Relaxed structures: ZrN on ZnSe(110)

The contact is strained to fit the semiconductor's face, in one or more orientations, and the learned potential PET-MAD chose the terminations. DFT then relaxed each cell, with the semiconductor's middle held.

A periodic cell with two interfaces (N24Se28Zn22Zr26), relaxed in r2SCAN:
100
Lattice="0 5.6671 0 -8.0145 0 0 0.1933 -2.4491 41.8321" pbc="T T T"
Zn -6.011 2.834 0
Zn -2.004 2.834 0
Se -4.007 4.25 0
Se 0 4.25 0
Zn -4.007 0 2.004
Zn 0 0 2.004
Se -6.011 1.417 2.004
Se -2.004 1.417 2.004
Zn -6.011 2.834 4.007
Zn -2.004 2.834 4.007
Se -4.007 4.25 4.007
Se 0 4.25 4.007
Zn -4.007 0 6.011
Zn 0 0 6.011
Se -6.011 1.417 6.011
Se -2.004 1.417 6.011
Zn -1.994 2.796 8.048
Se -3.999 4.228 8.009
Se 0.016 4.221 7.991
Zn -5.996 2.814 8.081
Zn -3.953 0.33 9.635
Zn -0.019 0.345 9.572
Se -1.98 1.539 10.092
Se -6 1.47 10.162
Se -3.473 1.115 13.148
Se -0.522 2.536 13.123
Se -5.95 4.575 13.129
Zr -6.041 1.714 13.294
Zr -1.952 1.776 15.24
Zr -4.494 -0.274 15.29
N -5.978 1.769 15.3
Zr -7.43 3.832 15.293
N -0.631 -0.098 15.492
N -3.295 3.66 15.505
N -3.28 0.826 16.824
N -0.633 2.734 16.821
N -5.963 4.616 16.817
Zr -7.304 0.867 16.884
Zr -4.637 2.683 16.875
Zr -1.959 4.611 16.907
Zr -4.632 -0.118 18.478
N -0.614 -0.109 18.531
N -5.963 1.781 18.51
Zr -1.957 1.781 18.477
Zr -7.295 3.676 18.476
N -3.302 3.665 18.53
N -5.967 -1.058 20.135
Zr -1.951 -1.056 20.122
Zr -7.295 0.843 20.105
N -3.297 0.829 20.146
Zr -4.632 2.719 20.102
N -0.617 2.727 20.148
N -0.612 -0.105 21.713
N -5.959 1.784 21.725
Zr -1.962 1.778 21.737
N -3.293 3.665 21.711
Zr -4.631 -0.118 21.755
Zr -7.295 3.671 21.756
N -5.963 -1.056 23.349
N -3.298 0.834 23.329
N -0.611 2.726 23.33
Zr -1.951 -1.054 23.383
Zr -7.294 0.843 23.382
Zr -4.629 2.718 23.382
Zr -4.619 -0.139 24.977
N -0.638 -0.105 25.034
N -5.965 1.774 25.041
Zr -1.955 1.779 24.955
Zr -7.284 3.714 24.986
N -3.281 3.657 25.041
N -0.62 2.736 26.35
N -3.285 0.825 26.375
Zr -1.95 -1.064 26.622
N -5.933 -1.032 26.552
Zr -7.438 0.995 26.561
Zr -4.508 2.561 26.572
Zr -5.816 -0.863 28.556
Se -0.394 -0.445 28.691
Se -6.017 1.876 28.728
Se -3.369 3.811 28.753
Se -5.829 -1.004 31.667
Se -1.817 -0.895 31.751
Zn -3.774 3.526 32.166
Zn 0.139 3.56 32.25
Zn -5.815 0.359 33.744
Zn -1.819 0.353 33.795
Se -7.819 1.771 33.839
Se -3.823 1.779 33.822
Se -5.818 -1.032 35.821
Se -1.81 -1.032 35.821
Zn -7.821 3.218 35.821
Zn -3.814 3.218 35.821
Zn -5.818 0.384 37.825
Zn -1.81 0.384 37.825
Se -7.821 1.801 37.825
Se -3.814 1.801 37.825
Se -5.818 -1.032 39.829
Se -1.81 -1.032 39.829
Zn -7.821 3.218 39.829
Zn -3.814 3.218 39.829

A periodic cell with two interfaces (N50Se60Zn52Zr60), relaxed in r2SCAN:
222
Lattice="0 5.6671 0 -16.029 0 0 5.4717 -1.0335 44.5136" pbc="T T T"
Zn -14.025 2.834 0
Zn -10.018 2.834 0
Zn -6.011 2.834 0
Zn -2.004 2.834 0
Se -12.022 4.25 0
Se -8.015 4.25 0
Se -4.007 4.25 0
Se 0 4.25 0
Zn -12.022 0 2.004
Zn -8.014 0 2.004
Zn -4.007 0 2.004
Zn 0 0 2.004
Se -14.025 1.417 2.004
Se -10.018 1.417 2.004
Se -6.011 1.417 2.004
Se -2.004 1.417 2.004
Zn -14.025 2.834 4.007
Zn -10.018 2.834 4.007
Zn -6.011 2.834 4.007
Zn -2.004 2.834 4.007
Se -12.022 4.25 4.007
Se -8.015 4.25 4.007
Se -4.007 4.25 4.007
Se 0 4.25 4.007
Zn -12.022 0 6.011
Zn -8.014 0 6.011
Zn -4.007 0 6.011
Zn 0 0 6.011
Se -14.025 1.417 6.011
Se -10.018 1.417 6.011
Se -6.011 1.417 6.011
Se -2.004 1.417 6.011
Zn -13.992 2.79 8.037
Zn -2.038 2.792 8.036
Zn -10.015 2.883 7.97
Zn -6.016 2.883 7.97
Se 0 4.173 7.979
Se -8.015 4.276 8.048
Se -12.004 4.256 8.051
Se -4.027 4.257 8.051
Zn -0.001 0.235 9.656
Zn -12.032 0.127 9.958
Zn -8.016 0.069 9.997
Zn -3.999 0.132 9.954
Se -14.009 1.419 9.992
Se -2.021 1.421 9.99
Se -9.989 1.492 9.998
Se -6.045 1.493 9.999
Zn -9.731 2.108 12.342
Zn -6.306 2.107 12.345
Se -8.022 5.027 12.513
Se -11.584 5.238 12.638
Se -4.459 5.251 12.642
Se -0.016 0.147 12.767
Se -14.203 2.967 12.814
Se -1.86 2.967 12.817
Zr -9.636 4.075 14.524
Zr -6.413 4.075 14.524
Zr -8.026 1.229 14.613
Zr -0.018 3.987 14.644
Zr -11.209 1.22 14.686
Zr -4.846 1.222 14.692
Zr -1.594 1.158 14.685
Zr 1.562 1.155 14.684
Zr -12.81 4.013 14.711
Zr -3.249 4.014 14.72
N -0.014 2.074 15.934
N -9.614 2.16 15.946
N -8.029 4.996 15.922
N -12.817 2.126 15.972
N -3.241 2.122 15.981
N -6.444 2.157 15.953
N -1.623 4.911 15.951
N 1.597 4.917 15.95
N -11.197 5.019 15.963
N -4.863 5.015 15.972
Zr -0.017 0.199 17.246
Zr -12.848 0.257 17.247
Zr -9.631 0.262 17.234
Zr -6.431 0.255 17.236
Zr -11.223 3.108 17.231
Zr -8.031 3.107 17.184
Zr -4.837 3.104 17.235
Zr -1.615 3.056 17.236
Zr 1.587 3.063 17.228
Zr -3.211 0.25 17.25
N -11.219 1.202 18.57
N -8.025 1.224 18.563
N -4.84 1.196 18.577
N -1.621 1.168 18.601
N 1.583 1.173 18.593
N -12.835 4.021 18.585
N -9.612 4.042 18.565
N -6.441 4.037 18.569
N -3.228 4.011 18.59
N -0.019 4 18.598
Zr -12.831 2.119 19.938
Zr -9.629 2.149 19.94
Zr -6.429 2.147 19.946
Zr -0.017 2.117 19.942
Zr -11.229 4.974 19.94
Zr -8.028 4.981 19.947
Zr -3.232 2.112 19.953
Zr 1.592 4.949 19.953
Zr -4.829 4.968 19.96
Zr -1.628 4.95 19.959
N -6.428 0.244 21.244
N -3.22 0.236 21.249
N -0.02 0.235 21.235
N -12.836 0.254 21.24
N -9.634 0.26 21.237
N -11.239 3.102 21.239
N -8.026 3.081 21.236
N -4.826 3.078 21.247
N -1.62 3.064 21.242
N 1.59 3.078 21.235
Zr -11.225 1.21 22.522
Zr -8.024 1.192 22.533
Zr -4.83 1.183 22.539
Zr -1.625 1.182 22.537
Zr 1.581 1.207 22.513
Zr -12.836 4.047 22.521
Zr -9.612 4.041 22.529
Zr -3.232 4.019 22.54
Zr -0.021 4.027 22.536
Zr -6.433 4.015 22.55
N -9.62 2.148 23.894
N -6.423 2.126 23.927
N -3.243 2.12 23.919
N -0.023 2.138 23.898
N -12.83 2.155 23.874
N -4.823 4.942 23.931
N -11.226 4.987 23.877
N -8.025 4.968 23.921
N -1.644 4.961 23.91
N 1.59 4.984 23.874
Zr -12.844 0.273 25.224
Zr -9.641 0.259 25.241
Zr -0.011 0.252 25.22
Zr -11.222 3.11 25.238
Zr 1.597 3.082 25.231
Zr -6.426 0.238 25.259
Zr -3.229 0.23 25.274
Zr -8.027 3.064 25.264
Zr -4.83 3.052 25.304
Zr -1.64 3.066 25.253
N -8.002 1.149 26.534
N -1.635 1.183 26.505
N 1.573 1.208 26.496
N -11.24 1.263 26.523
N -6.415 4.011 26.547
N -3.232 4.005 26.53
N -0.032 4.007 26.452
N -9.616 4.058 26.531
N 3.201 4.081 26.502
N -4.836 1.159 26.571
Zr -0.036 2.132 27.817
Zr -9.612 2.166 27.813
Zr 3.227 2.163 27.768
Zr -8.006 4.945 27.817
Zr -11.285 5.007 27.783
Zr -1.592 4.956 27.807
Zr 1.588 5.007 27.753
Zr -3.245 2.095 27.932
Zr -4.812 4.915 27.89
Zr -6.453 2.088 27.964
Se -11.156 3.219 29.634
Se 2.972 0.417 29.723
Se 0.164 3.951 29.68
Se -1.535 1.095 29.828
Se -8.458 0.88 29.914
Se -4.908 1.05 29.973
Zn -6.483 4.112 30.147
Zn -2.784 4.017 30.153
Zn -4.588 1.876 32.413
Se -6.569 3.305 32.445
Zn -8.596 1.893 32.489
Se 1.583 3.231 32.461
Se -2.577 3.279 32.479
Se -10.503 3.301 32.625
Zn -0.467 2.046 32.67
Zn 3.553 2.058 33.029
Se -4.559 0.438 34.409
Se -0.533 0.372 34.444
Se -8.511 0.416 34.46
Zn 1.465 4.564 34.46
Zn -6.541 4.674 34.498
Zn -2.573 4.695 34.493
Se 3.502 0.279 34.604
Zn -10.456 4.602 34.614
Zn -8.527 1.799 36.495
Zn -4.538 1.81 36.485
Zn -0.535 1.782 36.481
Zn 3.453 1.795 36.523
Se -6.533 3.235 36.48
Se -2.538 3.232 36.47
Se 1.451 3.21 36.516
Se -10.541 3.177 36.577
Se -8.554 0.383 38.503
Se -4.546 0.383 38.503
Se -0.539 0.383 38.503
Se 3.468 0.383 38.503
Zn -10.557 4.634 38.503
Zn -6.55 4.634 38.503
Zn -2.543 4.634 38.503
Zn 1.464 4.634 38.503
Zn -8.554 1.8 40.506
Zn -4.546 1.8 40.506
Zn -0.539 1.8 40.506
Zn 3.468 1.8 40.506
Se -10.557 3.217 40.506
Se -6.55 3.217 40.506
Se -2.543 3.217 40.506
Se 1.464 3.217 40.506
Se -8.554 0.383 42.51
Se -4.546 0.383 42.51
Se -0.539 0.383 42.51
Se 3.468 0.383 42.51
Zn -10.557 4.634 42.51
Zn -6.55 4.634 42.51
Zn -2.543 4.634 42.51
Zn 1.464 4.634 42.51
